Relaxed crystal structures

YPd2Si (Pnma), relaxed in PBEsol:
{"group": "Pnma", "cell": {"a": 7.261, "b": 6.904, "c": 5.456}, "sites": [["Y", "4c", 0.0285, 0.25, 0.8605], ["Pd", "8d", 0.1772, 0.0524, 0.4056], ["Si", "4c", 0.8786, 0.25, 0.3591]]}

Y2Pd5Si2 (P4/mmm), relaxed in r2SCAN:
{"group": "P4/mmm", "cell": {"a": 4.108, "c": 9.134}, "sites": [["Y", "1c", 0.5, 0.5, 0], ["Y", "1b", 0, 0, 0.5], ["Pd", "1a", 0, 0, 0], ["Pd", "4i", 0, 0.5, 0.2335], ["Si", "2h", 0.5, 0.5, 0.3748]]}

Y2Pd5Si2 (P4/mmm), relaxed in r2SCAN:
{"group": "P4/mmm", "cell": {"a": 4.137, "c": 8.971}, "sites": [["Y", "1a", 0, 0, 0], ["Y", "1b", 0, 0, 0.5], ["Pd", "1c", 0.5, 0.5, 0], ["Pd", "4i", 0, 0.5, 0.2311], ["Si", "2h", 0.5, 0.5, 0.3697]]}

La2Pd5Si2 (P4/mmm), relaxed in r2SCAN:
{"group": "P4/mmm", "cell": {"a": 4.316, "c": 8.942}, "sites": [["La", "1a", 0, 0, 0], ["La", "1b", 0, 0, 0.5], ["Pd", "1c", 0.5, 0.5, 0], ["Pd", "4i", 0, 0.5, 0.232], ["Si", "2h", 0.5, 0.5, 0.3629]]}

LaYPd5Si2 (P4/mmm), relaxed in r2SCAN:
{"group": "P4/mmm", "cell": {"a": 4.255, "c": 8.849}, "sites": [["Y", "1a", 0, 0, 0], ["La", "1b", 0, 0, 0.5], ["Pd", "1c", 0.5, 0.5, 0], ["Pd", "4i", 0, 0.5, 0.2248], ["Si", "2h", 0.5, 0.5, 0.3614]]}

LaPd3Si (P4mm), relaxed in r2SCAN:
{"group": "P4mm", "cell": {"a": 4.207, "c": 5.317}, "sites": [["La", "1b", 0.5, 0.5, 0.147], ["Pd", "2c", 0.5, 0, 0.6563], ["Pd", "1a", 0, 0, 0.0002], ["Si", "1a", 0, 0, 0.4428]]}

LaPd3Si (P4mm), relaxed in PBEsol:
{"group": "P4mm", "cell": {"a": 4.122, "c": 5.37}, "sites": [["La", "1b", 0.5, 0.5, 0.147], ["Pd", "2c", 0.5, 0, 0.6565], ["Pd", "1a", 0, 0, -0.0012], ["Si", "1a", 0, 0, 0.4352]]}

LaPd3Si (P4/nmm), relaxed in r2SCAN:
{"group": "P4/nmm", "origin": 1, "cell": {"a": 5.877, "c": 5.436}, "sites": [["La", "2a", 0, 0, 0], ["Pd", "4e", 0.25, 0.25, 0.5], ["Pd", "2c", 0, 0.5, 0.1606], ["Si", "2c", 0, 0.5, 0.7279]]}

LaPd3Si (Imma), relaxed in r2SCAN:
{"group": "Imma", "cell": {"a": 5.548, "b": 8.864, "c": 7.976}, "sites": [["La", "4e", 0, 0.25, 0.4654], ["Pd", "4e", 0, 0.25, 0.8754], ["Pd", "8g", 0.25, 0.5051, 0.25], ["Si", "4a", 0, 0, 0]]}
